Relaxed structures: Im-3m Ta(110) on C2/c Pd5B2(100)

11 cells of Ta(110) on 3 of Pd5B2(100), with [1-13] along [001]; the film is strained by +0.3% and −3.6% in the plane and +1.8% along its normal. The learned potential PET-MAD placed the film on the substrate, for up to three pairs of terminations. DFT then relaxed up to 6 Å on each side of the interface, with the rest of the substrate held and the rest of the film rigid, and the same atoms of each slab alone.

The interface (B24Pd60Ta55), relaxed in r2SCAN+rVV10:
139
Lattice="0 5.4769 0 -14.8881 0 0 0 0 35.84" pbc="T T F"
Pd -14.527 2.635 6.572
Pd -9.565 2.635 6.572
Pd -4.602 2.635 6.572
Pd -10.291 5.372 6.57
Pd -5.329 5.372 6.57
Pd -0.366 5.372 6.57
Pd -11.996 1.833 7.702
Pd -7.033 1.833 7.702
Pd -2.071 1.833 7.702
Pd -12.818 4.571 7.701
Pd -7.856 4.571 7.701
Pd -2.893 4.571 7.701
B -13.949 0.979 7.844
B -8.987 0.979 7.844
B -4.024 0.979 7.844
B -10.864 3.718 7.845
B -5.901 3.718 7.845
B -0.939 3.718 7.845
Pd -14.567 2.498 9.224
Pd -9.604 2.498 9.224
Pd -4.641 2.498 9.224
Pd -10.243 5.237 9.223
Pd -5.28 5.237 9.223
Pd -0.318 5.237 9.223
Pd -12.733 0.609 10.139
Pd -7.77 0.609 10.139
Pd -2.808 0.609 10.139
Pd -12.079 3.349 10.138
Pd -7.116 3.349 10.138
Pd -2.153 3.349 10.138
B -13.418 2.194 11.365
B -8.455 2.194 11.365
B -3.493 2.194 11.365
B -11.398 4.932 11.371
B -6.435 4.932 11.371
B -1.472 4.932 11.371
Pd -10.384 1.353 11.62
Pd -5.422 1.353 11.62
Pd -0.459 1.353 11.62
Pd -14.429 4.092 11.62
Pd -9.466 4.092 11.62
Pd -4.504 4.092 11.62
Pd -12.754 0.573 12.84
Pd -7.791 0.573 12.84
Pd -2.829 0.573 12.84
Pd -12.059 3.311 12.84
Pd -7.097 3.311 12.84
Pd -2.134 3.311 12.84
Pd -4.5 2.587 14.054
Pd -0.405 5.224 14.147
Pd -10.389 5.271 14.116
Pd -5.391 5.336 14.08
B -11.425 1.639 14.219
B -1.466 1.674 14.242
Pd -14.409 2.467 14.171
Pd -9.501 2.565 14.188
B -6.445 1.749 14.285
B -13.356 4.347 14.314
B -3.451 4.445 14.314
B -8.462 4.495 14.297
Pd -7.035 3.477 15.443
Pd -2.855 0.629 15.484
Pd -7.864 0.721 15.486
Pd -11.98 3.139 15.54
Pd -2.047 3.3 15.505
Pd -12.701 0.411 15.561
Pd -5.301 1.549 16.511
Pd -4.497 4.171 16.51
Pd -0.477 1.118 16.718
Pd -9.522 4.379 16.702
Pd -14.598 3.875 16.751
Pd -6.677 5.093 17.647
Pd -10.416 1.398 17.659
Pd -7.833 2.339 17.699
Pd -13.074 1.802 17.855
Pd -3.042 2.216 17.857
B -5.874 3.088 17.898
Pd -12.011 4.412 17.914
Pd -2.278 4.922 17.939
B -4.348 0.279 17.991
B -0.969 2.709 18.026
B -13.959 5.354 18.015
B -8.599 0.301 18.24
B -9.711 3.269 18.41
Ta -0.602 0.807 19.696
Ta -5.987 1.465 19.695
Ta -14.175 3.38 19.746
Ta -4.689 4.037 19.717
Ta -10.156 5.021 19.948
Ta -11.482 2.645 19.975
Ta -7.493 4.355 19.968
Ta -12.839 0.266 20.101
Ta -3.336 0.996 20.11
Ta -8.813 1.91 20.117
Ta -1.944 3.547 20.102
Ta -5.394 0.041 22.215
Ta -10.813 1.094 22.341
Ta -13.517 1.69 22.317
Ta -1.328 2.089 22.321
Ta -4.036 2.579 22.294
Ta -6.734 2.976 22.271
Ta -12.171 4.125 22.338
Ta -14.875 4.664 22.255
Ta -8.078 0.497 22.354
Ta -9.45 3.554 22.36
Ta -2.698 5.056 22.366
Ta -12.834 0.092 24.695
Ta -0.653 0.59 24.695
Ta -3.36 1.088 24.695
Ta -6.067 1.586 24.695
Ta -8.774 2.084 24.695
Ta -11.481 2.582 24.695
Ta -14.188 3.08 24.695
Ta -2.007 3.578 24.695
Ta -4.713 4.075 24.695
Ta -7.42 4.573 24.695
Ta -10.127 5.071 24.695
Ta -5.387 0.093 27.09
Ta -8.094 0.591 27.09
Ta -10.801 1.089 27.09
Ta -13.508 1.587 27.09
Ta -1.327 2.084 27.09
Ta -4.034 2.582 27.09
Ta -6.741 3.08 27.09
Ta -9.448 3.578 27.09
Ta -12.155 4.076 27.09
Ta -14.861 4.574 27.09
Ta -2.68 5.072 27.09
Ta -12.827 0.094 29.339
Ta -0.646 0.592 29.339
Ta -3.353 1.09 29.339
Ta -6.06 1.588 29.339
Ta -8.767 2.086 29.339
Ta -11.474 2.583 29.339
Ta -14.181 3.081 29.339
Ta -2 3.579 29.339
Ta -4.707 4.077 29.339
Ta -7.414 4.575 29.339
Ta -10.12 5.073 29.339

The strained slab of Im-3m Ta(110) alone (Ta55), relaxed in r2SCAN+rVV10:
55
Lattice="0 5.4769 0 -14.8881 0 0 0 0 22.4" pbc="T T F"
Ta -12.863 0.053 6.537
Ta -0.681 0.551 6.537
Ta -3.388 1.049 6.536
Ta -6.095 1.547 6.537
Ta -8.802 2.045 6.537
Ta -11.509 2.543 6.537
Ta -14.216 3.04 6.537
Ta -2.035 3.539 6.537
Ta -4.742 4.036 6.537
Ta -7.449 4.534 6.537
Ta -10.156 5.032 6.537
Ta -5.419 0.053 8.835
Ta -8.126 0.551 8.835
Ta -10.832 1.049 8.835
Ta -13.539 1.547 8.835
Ta -1.358 2.045 8.835
Ta -4.065 2.542 8.835
Ta -6.772 3.04 8.835
Ta -9.479 3.538 8.835
Ta -12.186 4.036 8.835
Ta -0.005 4.534 8.835
Ta -2.712 5.032 8.835
Ta -12.862 0.053 11.201
Ta -0.681 0.551 11.201
Ta -3.388 1.049 11.201
Ta -6.095 1.547 11.201
Ta -8.802 2.045 11.201
Ta -11.509 2.543 11.201
Ta -14.216 3.041 11.201
Ta -2.034 3.538 11.201
Ta -4.741 4.036 11.201
Ta -7.448 4.534 11.201
Ta -10.155 5.032 11.201
Ta -5.415 0.054 13.595
Ta -8.122 0.552 13.595
Ta -10.829 1.05 13.595
Ta -13.536 1.548 13.595
Ta -1.355 2.045 13.595
Ta -4.061 2.543 13.595
Ta -6.768 3.041 13.595
Ta -9.475 3.539 13.595
Ta -12.182 4.037 13.595
Ta -0.001 4.535 13.595
Ta -2.708 5.033 13.595
Ta -12.855 0.055 15.844
Ta -0.674 0.553 15.844
Ta -3.381 1.051 15.844
Ta -6.088 1.548 15.844
Ta -8.795 2.046 15.844
Ta -11.502 2.544 15.844
Ta -14.209 3.042 15.844
Ta -2.027 3.54 15.844
Ta -4.734 4.038 15.844
Ta -7.441 4.536 15.844
Ta -10.148 5.034 15.844

The interface (B24Pd60Ta55), relaxed in r2SCAN+rVV10:
139
Lattice="0 5.4769 0 -14.8881 0 0 0 0 35.84" pbc="T T F"
Pd -11.864 1.745 6.592
Pd -6.902 1.745 6.592
Pd -1.939 1.745 6.592
Pd -12.953 4.484 6.59
Pd -7.99 4.484 6.59
Pd -3.028 4.484 6.59
B -11.133 3.627 7.05
B -6.17 3.627 7.05
B -1.208 3.627 7.05
B -13.686 0.889 7.052
B -8.723 0.889 7.052
B -3.76 0.889 7.052
Pd -14.476 2.589 7.875
Pd -9.514 2.589 7.875
Pd -4.551 2.589 7.875
Pd -10.341 5.327 7.877
Pd -5.378 5.327 7.877
Pd -0.416 5.327 7.877
Pd -12.816 0.629 9.036
Pd -7.854 0.629 9.036
Pd -2.891 0.629 9.036
Pd -12.002 3.368 9.036
Pd -7.039 3.368 9.036
Pd -2.077 3.368 9.036
B -13.416 2.201 10.321
B -8.454 2.201 10.321
B -3.491 2.201 10.321
B -11.402 4.939 10.319
B -6.439 4.939 10.319
B -1.476 4.939 10.319
Pd -10.396 1.368 10.429
Pd -5.433 1.368 10.429
Pd -0.471 1.368 10.429
Pd -14.42 4.106 10.43
Pd -9.458 4.106 10.43
Pd -4.495 4.106 10.43
Pd -12.754 0.573 11.701
Pd -7.791 0.573 11.701
Pd -2.829 0.573 11.701
Pd -12.059 3.311 11.701
Pd -7.097 3.311 11.701
Pd -2.134 3.311 11.701
Pd -9.54 2.584 12.733
Pd -10.336 5.335 12.745
Pd -14.46 2.549 12.805
Pd -4.572 2.527 12.754
Pd -5.386 5.279 12.761
Pd -0.368 5.28 12.771
B -1.424 1.614 13.115
B -3.52 4.367 13.096
B -6.439 1.627 13.162
B -11.38 1.693 13.21
B -13.391 4.375 13.204
B -8.509 4.394 13.166
Pd -2.585 0.234 14.424
Pd -2.33 2.997 14.39
Pd -12.493 0.303 14.491
Pd -7.631 0.287 14.459
Pd -7.37 2.999 14.451
Pd -12.258 3.043 14.565
Pd -5.168 1.381 15.217
Pd -10.014 1.584 15.208
Pd -4.782 4.121 15.154
Pd -9.856 4.309 15.208
Pd -0.133 1.489 15.292
Pd -14.688 4.234 15.266
B -3.761 0.122 16.16
B -6.194 2.888 16.181
B -1.284 3.091 16.157
B -13.579 0.301 16.267
B -8.785 0.245 16.377
B -11 2.961 16.516
Pd -7.075 4.569 16.948
Pd -2.656 1.667 16.961
Pd -12.684 1.899 17.343
Pd -2.456 4.415 17.338
Pd -7.415 1.723 17.423
Pd -12.149 4.585 17.36
Pd -10.088 1.241 17.843
Pd -4.836 3.093 17.778
Pd -9.479 3.95 17.828
Pd -4.913 0.386 17.919
Pd -0.328 2.529 17.919
Pd -14.775 5.235 17.885
Ta -12.413 0.552 19.831
Ta -2.957 1.536 19.792
Ta -6.994 4.944 19.779
Ta -8.395 2.477 19.895
Ta -11.087 2.977 19.887
Ta -13.727 3.568 19.89
Ta -5.686 1.963 19.993
Ta -1.557 3.998 19.955
Ta -4.258 4.459 20.015
Ta -9.71 5.429 20.05
Ta -0.239 1.041 20.093
Ta -7.675 0.985 22.241
Ta -2.272 0.02 22.267
Ta -4.981 0.481 22.318
Ta -10.389 1.494 22.299
Ta -13.081 2.01 22.256
Ta -0.907 2.523 22.325
Ta -3.617 2.97 22.291
Ta -6.336 3.487 22.278
Ta -9.032 3.962 22.298
Ta -11.741 4.491 22.254
Ta -14.434 4.992 22.317
Ta -9.71 0.002 24.655
Ta -12.416 0.499 24.655
Ta -0.235 0.997 24.655
Ta -2.942 1.495 24.655
Ta -5.649 1.993 24.655
Ta -8.356 2.491 24.655
Ta -11.063 2.989 24.655
Ta -13.77 3.487 24.655
Ta -1.589 3.985 24.655
Ta -4.296 4.483 24.655
Ta -7.003 4.981 24.655
Ta -2.262 0.002 27.049
Ta -4.969 0.5 27.049
Ta -7.676 0.998 27.049
Ta -10.383 1.496 27.049
Ta -13.09 1.994 27.049
Ta -0.909 2.491 27.049
Ta -3.616 2.989 27.049
Ta -6.323 3.487 27.049
Ta -9.03 3.985 27.049
Ta -11.737 4.483 27.049
Ta -14.444 4.981 27.049
Ta -9.703 0.003 29.298
Ta -12.41 0.501 29.298
Ta -0.228 0.999 29.298
Ta -2.935 1.497 29.298
Ta -5.642 1.995 29.298
Ta -8.349 2.493 29.298
Ta -11.056 2.991 29.298
Ta -13.763 3.488 29.298
Ta -1.582 3.986 29.298
Ta -4.289 4.484 29.298
Ta -6.996 4.982 29.298

The interface (B24Pd60Ta55), relaxed in r2SCAN+rVV10:
139
Lattice="0 5.4769 0 -14.8881 0 0 0 0 36" pbc="T T F"
Pd -12.801 0.616 6.555
Pd -7.839 0.616 6.555
Pd -2.876 0.616 6.555
Pd -12.035 3.353 6.557
Pd -7.073 3.353 6.557
Pd -2.11 3.353 6.557
Pd -10.354 1.389 7.818
Pd -5.391 1.389 7.818
Pd -0.428 1.389 7.818
B -13.374 2.244 7.783
B -8.412 2.244 7.783
B -3.449 2.244 7.783
Pd -14.478 4.127 7.821
Pd -9.516 4.127 7.821
Pd -4.553 4.127 7.821
B -11.458 4.983 7.778
B -6.495 4.983 7.778
B -1.532 4.983 7.778
Pd -12.744 0.597 9.202
Pd -7.781 0.597 9.202
Pd -2.818 0.597 9.202
Pd -12.079 3.335 9.204
Pd -7.116 3.335 9.204
Pd -2.153 3.335 9.204
Pd -14.457 2.566 10.338
Pd -9.494 2.566 10.338
Pd -4.532 2.566 10.338
Pd -10.361 5.304 10.337
Pd -5.398 5.304 10.337
Pd -0.435 5.304 10.337
B -11.391 1.701 10.676
B -6.428 1.701 10.676
B -1.465 1.701 10.676
B -13.427 4.441 10.677
B -8.464 4.441 10.677
B -3.502 4.441 10.677
Pd -12.761 0.561 11.873
Pd -7.799 0.561 11.873
Pd -2.836 0.561 11.873
Pd -12.052 3.299 11.873
Pd -7.089 3.299 11.873
Pd -2.127 3.299 11.873
Pd -10.28 1.381 12.824
Pd -5.317 1.381 12.824
Pd -0.355 1.381 12.824
Pd -14.533 4.12 12.824
Pd -9.571 4.12 12.824
Pd -4.608 4.12 12.824
B -13.778 0.276 13.919
B -1.099 3.036 13.899
B -8.903 0.272 13.98
B -5.975 2.994 14.006
B -4.056 0.229 14.072
B -10.855 2.974 14.062
Pd -7.842 2.137 14.359
Pd -2.979 2.139 14.376
Pd -12.798 2.164 14.377
Pd -7.041 4.865 14.434
Pd -2.112 4.907 14.384
Pd -11.951 4.855 14.503
Pd -10.145 1.317 15.525
Pd -0.435 1.575 15.469
Pd -9.544 4.036 15.51
Pd -14.528 4.298 15.5
Pd -5.382 1.396 15.564
Pd -4.695 4.131 15.579
B -3.661 2.33 16.339
B -13.603 2.61 16.299
B -1.289 5.346 16.311
B -6.42 5.16 16.433
B -11.122 5.139 16.575
Pd -12.874 0.799 16.913
B -8.98 2.509 17
Pd -2.187 3.646 17.026
Pd -7.877 0.809 17.555
Pd -2.569 0.937 17.582
Pd -7.186 3.512 17.57
Pd -12.495 3.716 17.676
Pd -5.229 0.248 18.091
Pd -10.591 1.45 18.146
Pd -0.024 2.331 18.063
Pd -4.55 2.939 18.142
Pd -9.856 4.187 18.12
Pd -0.121 5.076 18.16
Ta -12.951 0.57 19.976
Ta -2.123 3.921 19.954
Ta -7.528 4.911 20.042
Ta -6.206 1.914 20.087
Ta -8.864 2.468 20.129
Ta -0.81 1.029 20.235
Ta -3.502 1.438 20.183
Ta -11.556 3.001 20.176
Ta -10.235 0.017 20.334
Ta -14.262 3.542 20.25
Ta -4.831 4.432 20.301
Ta -5.515 0.471 22.535
Ta -8.2 0.979 22.489
Ta -10.912 1.503 22.549
Ta -13.615 1.992 22.511
Ta -1.456 2.505 22.51
Ta -4.156 2.945 22.541
Ta -6.855 3.451 22.483
Ta -9.544 3.97 22.544
Ta -12.284 4.494 22.488
Ta -2.787 5.446 22.491
Ta -0.091 5.002 22.551
Ta -12.947 0.488 24.891
Ta -0.766 0.986 24.891
Ta -3.473 1.484 24.891
Ta -6.18 1.982 24.891
Ta -8.887 2.479 24.891
Ta -11.594 2.977 24.891
Ta -14.301 3.475 24.891
Ta -2.119 3.973 24.891
Ta -4.826 4.471 24.891
Ta -7.533 4.969 24.891
Ta -10.24 5.467 24.891
Ta -5.5 0.488 27.286
Ta -8.207 0.986 27.286
Ta -10.914 1.484 27.286
Ta -13.621 1.982 27.286
Ta -1.44 2.48 27.286
Ta -4.146 2.978 27.286
Ta -6.853 3.476 27.286
Ta -9.56 3.974 27.286
Ta -12.267 4.472 27.286
Ta -0.086 4.97 27.286
Ta -2.793 5.467 27.286
Ta -12.94 0.489 29.535
Ta -0.759 0.987 29.535
Ta -3.466 1.485 29.535
Ta -6.173 1.983 29.535
Ta -8.88 2.481 29.535
Ta -11.587 2.979 29.535
Ta -14.294 3.477 29.535
Ta -2.112 3.975 29.535
Ta -4.819 4.473 29.535
Ta -7.526 4.971 29.535
Ta -10.233 5.468 29.535
